Relaxed crystal structures

Sc8N7 (Fm-3m), relaxed in r2SCAN:
{"group": "Fm-3m", "cell": {"a": 9.009}, "sites": [["Sc", "24e", 0.2556, 0, 0], ["Sc", "8c", 0.25, 0.25, 0.25], ["N", "4b", 0.5, 0.5, 0.5], ["N", "24d", 0, 0.25, 0.25]]}

Sc8N7 (Fm-3m), relaxed in PBEsol:
{"group": "Fm-3m", "cell": {"a": 8.945}, "sites": [["Sc", "24e", 0.2555, 0, 0], ["Sc", "8c", 0.25, 0.25, 0.25], ["N", "4b", 0.5, 0.5, 0.5], ["N", "24d", 0, 0.25, 0.25]]}

Sc6N5 (C2/m), relaxed in r2SCAN:
{"group": "C2/m", "cell": {"a": 5.537, "b": 9.57, "c": 5.535, "beta": 109.65}, "sites": [["Sc", "4i", 0.2388, 0, 0.2618], ["Sc", "8j", 0.2589, 0.3259, 0.2538], ["N", "4g", 0, 0.1668, 0], ["N", "2c", 0, 0, 0.5], ["N", "4h", 0, 0.6667, 0.5]]}

Al6N5 (P3m1), relaxed in r2SCAN:
{"group": "P3m1", "cell": {"a": 3.096, "c": 14.699}, "sites": [["Al", "1b", "1/3", "2/3", 0], ["N", "1b", "1/3", "2/3", 0.13], ["Al", "1c", "2/3", "1/3", 0.1704], ["N", "1c", "2/3", "1/3", 0.2993], ["Al", "1b", "1/3", "2/3", 0.3403], ["N", "1b", "1/3", "2/3", 0.4691], ["Al", "1c", "2/3", "1/3", 0.5102], ["N", "1c", "2/3", "1/3", 0.639], ["Al", "1b", "1/3", "2/3", 0.68], ["N", "1b", "1/3", "2/3", 0.8091], ["Al", "1c", "2/3", "1/3", 0.8539]]}

ScAl5N5 (P3m1), relaxed in r2SCAN:
{"group": "P3m1", "cell": {"a": 3.147, "c": 15.147}, "sites": [["Al", "1b", "1/3", "2/3", 0], ["N", "1b", "1/3", "2/3", 0.1255], ["Al", "1c", "2/3", "1/3", 0.1644], ["N", "1c", "2/3", "1/3", 0.2888], ["Al", "1b", "1/3", "2/3", 0.3286], ["N", "1b", "1/3", "2/3", 0.4529], ["Al", "1c", "2/3", "1/3", 0.4926], ["N", "1c", "2/3", "1/3", 0.617], ["Al", "1b", "1/3", "2/3", 0.6566], ["N", "1b", "1/3", "2/3", 0.7799], ["Sc", "1c", "2/3", "1/3", 0.8378]]}

Sc3Al17N17 (P3m1), relaxed in r2SCAN:
{"group": "P3m1", "cell": {"a": 3.127, "c": 49.918}, "sites": [["Al", "1b", "1/3", "2/3", 0], ["N", "1b", "1/3", "2/3", 0.0384], ["Al", "1c", "2/3", "1/3", 0.05], ["N", "1c", "2/3", "1/3", 0.088], ["Al", "1b", "1/3", "2/3", 0.0998], ["N", "1b", "1/3", "2/3", 0.1378], ["Al", "1c", "2/3", "1/3", 0.1496], ["N", "1c", "2/3", "1/3", 0.1876], ["Al", "1b", "1/3", "2/3", 0.1994], ["N", "1b", "1/3", "2/3", 0.2374], ["Al", "1c", "2/3", "1/3", 0.2492], ["N", "1c", "2/3", "1/3", 0.2872], ["Al", "1b", "1/3", "2/3", 0.299], ["N", "1b", "1/3", "2/3", 0.337], ["Al", "1c", "2/3", "1/3", 0.3488], ["N", "1c", "2/3", "1/3", 0.3867], ["Al", "1b", "1/3", "2/3", 0.3986], ["N", "1b", "1/3", "2/3", 0.4365], ["Al", "1c", "2/3", "1/3", 0.4484], ["N", "1c", "2/3", "1/3", 0.4863], ["Al", "1b", "1/3", "2/3", 0.4982], ["N", "1b", "1/3", "2/3", 0.5361], ["Al", "1c", "2/3", "1/3", 0.548], ["N", "1c", "2/3", "1/3", 0.5859], ["Al", "1b", "1/3", "2/3", 0.5978], ["N", "1b", "1/3", "2/3", 0.6357], ["Al", "1c", "2/3", "1/3", 0.6476], ["N", "1c", "2/3", "1/3", 0.6855], ["Al", "1b", "1/3", "2/3", 0.6974], ["N", "1b", "1/3", "2/3", 0.7353], ["Al", "1c", "2/3", "1/3", 0.7471], ["N", "1c", "2/3", "1/3", 0.7847], ["Sc", "1b", "1/3", "2/3", 0.8022], ["Al", "1a", 0, 0, 0.8558], ["Sc", "1b", "1/3", "2/3", 0.9047], ["N", "1c", "2/3", "1/3", 0.9298], ["Sc", "1a", 0, 0, 0.9541]]}

ScAl3N3 (P3m1), relaxed in r2SCAN:
{"group": "P3m1", "cell": {"a": 3.133, "c": 19.725}, "sites": [["Al", "1b", "1/3", "2/3", 0], ["N", "1b", "1/3", "2/3", 0.0967], ["Al", "1c", "2/3", "1/3", 0.126], ["N", "1c", "2/3", "1/3", 0.222], ["Al", "1b", "1/3", "2/3", 0.2521], ["N", "1b", "1/3", "2/3", 0.348], ["Al", "1c", "2/3", "1/3", 0.3781], ["N", "1c", "2/3", "1/3", 0.474], ["Al", "1b", "1/3", "2/3", 0.5042], ["N", "1b", "1/3", "2/3", 0.6001], ["Al", "1c", "2/3", "1/3", 0.6315], ["Sc", "1b", "1/3", "2/3", 0.7566], ["N", "1a", 0, 0, 0.8234], ["Sc", "1c", "2/3", "1/3", 0.8836]]}

ScAl5N5 (P3m1), relaxed in r2SCAN:
{"group": "P3m1", "cell": {"a": 3.123, "c": 59.37}, "sites": [["Al", "1b", "1/3", "2/3", 0], ["N", "1b", "1/3", "2/3", 0.0322], ["Al", "1c", "2/3", "1/3", 0.0418], ["N", "1c", "2/3", "1/3", 0.0738], ["Al", "1b", "1/3", "2/3", 0.0837], ["N", "1b", "1/3", "2/3", 0.1157], ["Al", "1c", "2/3", "1/3", 0.1256], ["N", "1c", "2/3", "1/3", 0.1575], ["Al", "1b", "1/3", "2/3", 0.1674], ["N", "1b", "1/3", "2/3", 0.1994], ["Al", "1c", "2/3", "1/3", 0.2092], ["N", "1c", "2/3", "1/3", 0.2412], ["Al", "1b", "1/3", "2/3", 0.2511], ["N", "1b", "1/3", "2/3", 0.2831], ["Al", "1c", "2/3", "1/3", 0.2929], ["N", "1c", "2/3", "1/3", 0.3249], ["Al", "1b", "1/3", "2/3", 0.3348], ["N", "1b", "1/3", "2/3", 0.3667], ["Al", "1c", "2/3", "1/3", 0.3766], ["N", "1c", "2/3", "1/3", 0.4086], ["Al", "1b", "1/3", "2/3", 0.4185], ["N", "1b", "1/3", "2/3", 0.4504], ["Al", "1c", "2/3", "1/3", 0.4603], ["N", "1c", "2/3", "1/3", 0.4923], ["Al", "1b", "1/3", "2/3", 0.5022], ["N", "1b", "1/3", "2/3", 0.5341], ["Al", "1c", "2/3", "1/3", 0.544], ["N", "1c", "2/3", "1/3", 0.576], ["Al", "1b", "1/3", "2/3", 0.5858], ["N", "1b", "1/3", "2/3", 0.6178], ["Al", "1c", "2/3", "1/3", 0.6277], ["N", "1c", "2/3", "1/3", 0.6597], ["Al", "1b", "1/3", "2/3", 0.6695], ["N", "1b", "1/3", "2/3", 0.7015], ["Al", "1c", "2/3", "1/3", 0.7114], ["N", "1c", "2/3", "1/3", 0.7434], ["Al", "1b", "1/3", "2/3", 0.7537], ["Sc", "1c", "2/3", "1/3", 0.7954], ["N", "1a", 0, 0, 0.8175], ["Sc", "1b", "1/3", "2/3", 0.838], ["Al", "1c", "2/3", "1/3", 0.8791], ["Sc", "1b", "1/3", "2/3", 0.92], ["N", "1a", 0, 0, 0.9409], ["Sc", "1c", "2/3", "1/3", 0.9615]]}

ScAl5N4 (P3m1), relaxed in r2SCAN:
{"group": "P3m1", "cell": {"a": 3.157, "c": 14.649}, "sites": [["Al", "1b", "1/3", "2/3", 0], ["N", "1b", "1/3", "2/3", 0.1292], ["Al", "1c", "2/3", "1/3", 0.1699], ["N", "1c", "2/3", "1/3", 0.2979], ["Al", "1b", "1/3", "2/3", 0.3398], ["N", "1b", "1/3", "2/3", 0.4677], ["Al", "1c", "2/3", "1/3", 0.5094], ["N", "1c", "2/3", "1/3", 0.6363], ["Sc", "1b", "1/3", "2/3", 0.6972], ["Al", "1c", "2/3", "1/3", 0.8693]]}

ScAl19N18 (P3m1), relaxed in r2SCAN:
{"group": "P3m1", "cell": {"a": 3.117, "c": 49.57}, "sites": [["Al", "1b", "1/3", "2/3", 0], ["N", "1b", "1/3", "2/3", 0.0385], ["Al", "1c", "2/3", "1/3", 0.0502], ["N", "1c", "2/3", "1/3", 0.0885], ["Al", "1b", "1/3", "2/3", 0.1005], ["N", "1b", "1/3", "2/3", 0.1387], ["Al", "1c", "2/3", "1/3", 0.1507], ["N", "1c", "2/3", "1/3", 0.1889], ["Al", "1b", "1/3", "2/3", 0.2009], ["N", "1b", "1/3", "2/3", 0.2391], ["Al", "1c", "2/3", "1/3", 0.2511], ["N", "1c", "2/3", "1/3", 0.2893], ["Al", "1b", "1/3", "2/3", 0.3013], ["N", "1b", "1/3", "2/3", 0.3395], ["Al", "1c", "2/3", "1/3", 0.3515], ["N", "1c", "2/3", "1/3", 0.3897], ["Al", "1b", "1/3", "2/3", 0.4017], ["N", "1b", "1/3", "2/3", 0.44], ["Al", "1c", "2/3", "1/3", 0.452], ["N", "1c", "2/3", "1/3", 0.4902], ["Al", "1b", "1/3", "2/3", 0.5022], ["N", "1b", "1/3", "2/3", 0.5404], ["Al", "1c", "2/3", "1/3", 0.5524], ["N", "1c", "2/3", "1/3", 0.5906], ["Al", "1b", "1/3", "2/3", 0.6026], ["N", "1b", "1/3", "2/3", 0.6408], ["Al", "1c", "2/3", "1/3", 0.6528], ["N", "1c", "2/3", "1/3", 0.691], ["Al", "1b", "1/3", "2/3", 0.703], ["N", "1b", "1/3", "2/3", 0.7412], ["Al", "1c", "2/3", "1/3", 0.7532], ["N", "1c", "2/3", "1/3", 0.7914], ["Al", "1b", "1/3", "2/3", 0.8035], ["N", "1b", "1/3", "2/3", 0.8417], ["Al", "1c", "2/3", "1/3", 0.8536], ["N", "1c", "2/3", "1/3", 0.8915], ["Sc", "1b", "1/3", "2/3", 0.9095], ["Al", "1c", "2/3", "1/3", 0.9609]]}

ScAl20N19 (P3m1), relaxed in r2SCAN:
{"group": "P3m1", "cell": {"a": 3.118, "c": 52.111}, "sites": [["Al", "1b", "1/3", "2/3", 0], ["N", "1b", "1/3", "2/3", 0.0366], ["Al", "1c", "2/3", "1/3", 0.0478], ["N", "1c", "2/3", "1/3", 0.0841], ["Al", "1b", "1/3", "2/3", 0.0955], ["N", "1b", "1/3", "2/3", 0.1319], ["Al", "1c", "2/3", "1/3", 0.1433], ["N", "1c", "2/3", "1/3", 0.1796], ["Al", "1b", "1/3", "2/3", 0.191], ["N", "1b", "1/3", "2/3", 0.2274], ["Al", "1c", "2/3", "1/3", 0.2388], ["N", "1c", "2/3", "1/3", 0.2751], ["Al", "1b", "1/3", "2/3", 0.2866], ["N", "1b", "1/3", "2/3", 0.3229], ["Al", "1c", "2/3", "1/3", 0.3343], ["N", "1c", "2/3", "1/3", 0.3707], ["Al", "1b", "1/3", "2/3", 0.3821], ["N", "1b", "1/3", "2/3", 0.4184], ["Al", "1c", "2/3", "1/3", 0.4298], ["N", "1c", "2/3", "1/3", 0.4662], ["Al", "1b", "1/3", "2/3", 0.4776], ["N", "1b", "1/3", "2/3", 0.5139], ["Al", "1c", "2/3", "1/3", 0.5254], ["N", "1c", "2/3", "1/3", 0.5617], ["Al", "1b", "1/3", "2/3", 0.5731], ["N", "1b", "1/3", "2/3", 0.6095], ["Al", "1c", "2/3", "1/3", 0.6209], ["N", "1c", "2/3", "1/3", 0.6572], ["Al", "1b", "1/3", "2/3", 0.6686], ["N", "1b", "1/3", "2/3", 0.705], ["Al", "1c", "2/3", "1/3", 0.7164], ["N", "1c", "2/3", "1/3", 0.7528], ["Al", "1b", "1/3", "2/3", 0.7642], ["N", "1b", "1/3", "2/3", 0.8005], ["Al", "1c", "2/3", "1/3", 0.8119], ["N", "1c", "2/3", "1/3", 0.8483], ["Al", "1b", "1/3", "2/3", 0.8597], ["N", "1b", "1/3", "2/3", 0.8957], ["Sc", "1c", "2/3", "1/3", 0.9125], ["Al", "1a", 0, 0, 0.9618]]}

ScAl18N17 (P3m1), relaxed in r2SCAN:
{"group": "P3m1", "cell": {"a": 3.12, "c": 47.074}, "sites": [["Al", "1b", "1/3", "2/3", 0], ["N", "1b", "1/3", "2/3", 0.0405], ["Al", "1c", "2/3", "1/3", 0.0529], ["N", "1c", "2/3", "1/3", 0.0931], ["Al", "1b", "1/3", "2/3", 0.1058], ["N", "1b", "1/3", "2/3", 0.146], ["Al", "1c", "2/3", "1/3", 0.1586], ["N", "1c", "2/3", "1/3", 0.1989], ["Al", "1b", "1/3", "2/3", 0.2115], ["N", "1b", "1/3", "2/3", 0.2517], ["Al", "1c", "2/3", "1/3", 0.2643], ["N", "1c", "2/3", "1/3", 0.3046], ["Al", "1b", "1/3", "2/3", 0.3172], ["N", "1b", "1/3", "2/3", 0.3574], ["Al", "1c", "2/3", "1/3", 0.3701], ["N", "1c", "2/3", "1/3", 0.4103], ["Al", "1b", "1/3", "2/3", 0.4229], ["N", "1b", "1/3", "2/3", 0.4631], ["Al", "1c", "2/3", "1/3", 0.4758], ["N", "1c", "2/3", "1/3", 0.516], ["Al", "1b", "1/3", "2/3", 0.5286], ["N", "1b", "1/3", "2/3", 0.5689], ["Al", "1c", "2/3", "1/3", 0.5815], ["N", "1c", "2/3", "1/3", 0.6217], ["Al", "1b", "1/3", "2/3", 0.6344], ["N", "1b", "1/3", "2/3", 0.6746], ["Al", "1c", "2/3", "1/3", 0.6872], ["N", "1c", "2/3", "1/3", 0.7274], ["Al", "1b", "1/3", "2/3", 0.7401], ["N", "1b", "1/3", "2/3", 0.7803], ["Al", "1c", "2/3", "1/3", 0.7929], ["N", "1c", "2/3", "1/3", 0.8331], ["Al", "1b", "1/3", "2/3", 0.8457], ["N", "1b", "1/3", "2/3", 0.8856], ["Sc", "1c", "2/3", "1/3", 0.9042], ["Al", "1a", 0, 0, 0.9586]]}

ScAl5N5 (P3m1), relaxed in r2SCAN:
{"group": "P3m1", "cell": {"a": 3.12, "c": 74.096}, "sites": [["Al", "1b", "1/3", "2/3", 0], ["N", "1b", "1/3", "2/3", 0.0259], ["Al", "1c", "2/3", "1/3", 0.0335], ["N", "1c", "2/3", "1/3", 0.0592], ["Al", "1b", "1/3", "2/3", 0.0671], ["N", "1b", "1/3", "2/3", 0.0927], ["Al", "1c", "2/3", "1/3", 0.1006], ["N", "1c", "2/3", "1/3", 0.1262], ["Al", "1b", "1/3", "2/3", 0.1341], ["N", "1b", "1/3", "2/3", 0.1598], ["Al", "1c", "2/3", "1/3", 0.1676], ["N", "1c", "2/3", "1/3", 0.1933], ["Al", "1b", "1/3", "2/3", 0.2012], ["N", "1b", "1/3", "2/3", 0.2268], ["Al", "1c", "2/3", "1/3", 0.2347], ["N", "1c", "2/3", "1/3", 0.2603], ["Al", "1b", "1/3", "2/3", 0.2682], ["N", "1b", "1/3", "2/3", 0.2939], ["Al", "1c", "2/3", "1/3", 0.3017], ["N", "1c", "2/3", "1/3", 0.3274], ["Al", "1b", "1/3", "2/3", 0.3353], ["N", "1b", "1/3", "2/3", 0.3609], ["Al", "1c", "2/3", "1/3", 0.3688], ["N", "1c", "2/3", "1/3", 0.3944], ["Al", "1b", "1/3", "2/3", 0.4023], ["N", "1b", "1/3", "2/3", 0.428], ["Al", "1c", "2/3", "1/3", 0.4358], ["N", "1c", "2/3", "1/3", 0.4615], ["Al", "1b", "1/3", "2/3", 0.4694], ["N", "1b", "1/3", "2/3", 0.495], ["Al", "1c", "2/3", "1/3", 0.5029], ["N", "1c", "2/3", "1/3", 0.5285], ["Al", "1b", "1/3", "2/3", 0.5364], ["N", "1b", "1/3", "2/3", 0.5621], ["Al", "1c", "2/3", "1/3", 0.5699], ["N", "1c", "2/3", "1/3", 0.5956], ["Al", "1b", "1/3", "2/3", 0.6035], ["N", "1b", "1/3", "2/3", 0.6291], ["Al", "1c", "2/3", "1/3", 0.637], ["N", "1c", "2/3", "1/3", 0.6626], ["Al", "1b", "1/3", "2/3", 0.6705], ["N", "1b", "1/3", "2/3", 0.6962], ["Al", "1c", "2/3", "1/3", 0.7043], ["Al", "1c", "2/3", "1/3", 0.7404], ["Al", "1a", 0, 0, 0.7687], ["Al", "1c", "2/3", "1/3", 0.7976], ["Sc", "1b", "1/3", "2/3", 0.8305], ["N", "1a", 0, 0, 0.846], ["Sc", "1c", "2/3", "1/3", 0.8651], ["N", "1b", "1/3", "2/3", 0.8819], ["Sc", "1a", 0, 0, 0.8997], ["N", "1c", "2/3", "1/3", 0.9177], ["Sc", "1b", "1/3", "2/3", 0.9344], ["N", "1a", 0, 0, 0.9535], ["Sc", "1c", "2/3", "1/3", 0.969]]}

ScAl5N5 (P3m1), relaxed in r2SCAN:
{"group": "P3m1", "cell": {"a": 3.123, "c": 89.043}, "sites": [["Al", "1b", "1/3", "2/3", 0], ["N", "1b", "1/3", "2/3", 0.0215], ["Al", "1c", "2/3", "1/3", 0.0279], ["N", "1c", "2/3", "1/3", 0.0492], ["Al", "1b", "1/3", "2/3", 0.0558], ["N", "1b", "1/3", "2/3", 0.0771], ["Al", "1c", "2/3", "1/3", 0.0837], ["N", "1c", "2/3", "1/3", 0.105], ["Al", "1b", "1/3", "2/3", 0.1116], ["N", "1b", "1/3", "2/3", 0.1329], ["Al", "1c", "2/3", "1/3", 0.1395], ["N", "1c", "2/3", "1/3", 0.1608], ["Al", "1b", "1/3", "2/3", 0.1674], ["N", "1b", "1/3", "2/3", 0.1887], ["Al", "1c", "2/3", "1/3", 0.1953], ["N", "1c", "2/3", "1/3", 0.2166], ["Al", "1b", "1/3", "2/3", 0.2232], ["N", "1b", "1/3", "2/3", 0.2445], ["Al", "1c", "2/3", "1/3", 0.251], ["N", "1c", "2/3", "1/3", 0.2724], ["Al", "1b", "1/3", "2/3", 0.2789], ["N", "1b", "1/3", "2/3", 0.3003], ["Al", "1c", "2/3", "1/3", 0.3068], ["N", "1c", "2/3", "1/3", 0.3282], ["Al", "1b", "1/3", "2/3", 0.3347], ["N", "1b", "1/3", "2/3", 0.3561], ["Al", "1c", "2/3", "1/3", 0.3626], ["N", "1c", "2/3", "1/3", 0.384], ["Al", "1b", "1/3", "2/3", 0.3905], ["N", "1b", "1/3", "2/3", 0.4118], ["Al", "1c", "2/3", "1/3", 0.4184], ["N", "1c", "2/3", "1/3", 0.4397], ["Al", "1b", "1/3", "2/3", 0.4463], ["N", "1b", "1/3", "2/3", 0.4676], ["Al", "1c", "2/3", "1/3", 0.4742], ["N", "1c", "2/3", "1/3", 0.4955], ["Al", "1b", "1/3", "2/3", 0.5021], ["N", "1b", "1/3", "2/3", 0.5234], ["Al", "1c", "2/3", "1/3", 0.53], ["N", "1c", "2/3", "1/3", 0.5513], ["Al", "1b", "1/3", "2/3", 0.5579], ["N", "1b", "1/3", "2/3", 0.5792], ["Al", "1c", "2/3", "1/3", 0.5858], ["N", "1c", "2/3", "1/3", 0.6071], ["Al", "1b", "1/3", "2/3", 0.6137], ["N", "1b", "1/3", "2/3", 0.635], ["Al", "1c", "2/3", "1/3", 0.6416], ["N", "1c", "2/3", "1/3", 0.6629], ["Al", "1b", "1/3", "2/3", 0.6695], ["N", "1b", "1/3", "2/3", 0.6908], ["Al", "1c", "2/3", "1/3", 0.6973], ["N", "1c", "2/3", "1/3", 0.7187], ["Al", "1b", "1/3", "2/3", 0.7253], ["N", "1b", "1/3", "2/3", 0.7466], ["Al", "1c", "2/3", "1/3", 0.7535], ["Sc", "1b", "1/3", "2/3", 0.7813], ["N", "1a", 0, 0, 0.796], ["Sc", "1c", "2/3", "1/3", 0.8097], ["Al", "1b", "1/3", "2/3", 0.837], ["Sc", "1c", "2/3", "1/3", 0.8642], ["N", "1a", 0, 0, 0.8782], ["Sc", "1b", "1/3", "2/3", 0.8922], ["Al", "1c", "2/3", "1/3", 0.9194], ["Sc", "1b", "1/3", "2/3", 0.9467], ["N", "1a", 0, 0, 0.9606], ["Sc", "1c", "2/3", "1/3", 0.9743]]}
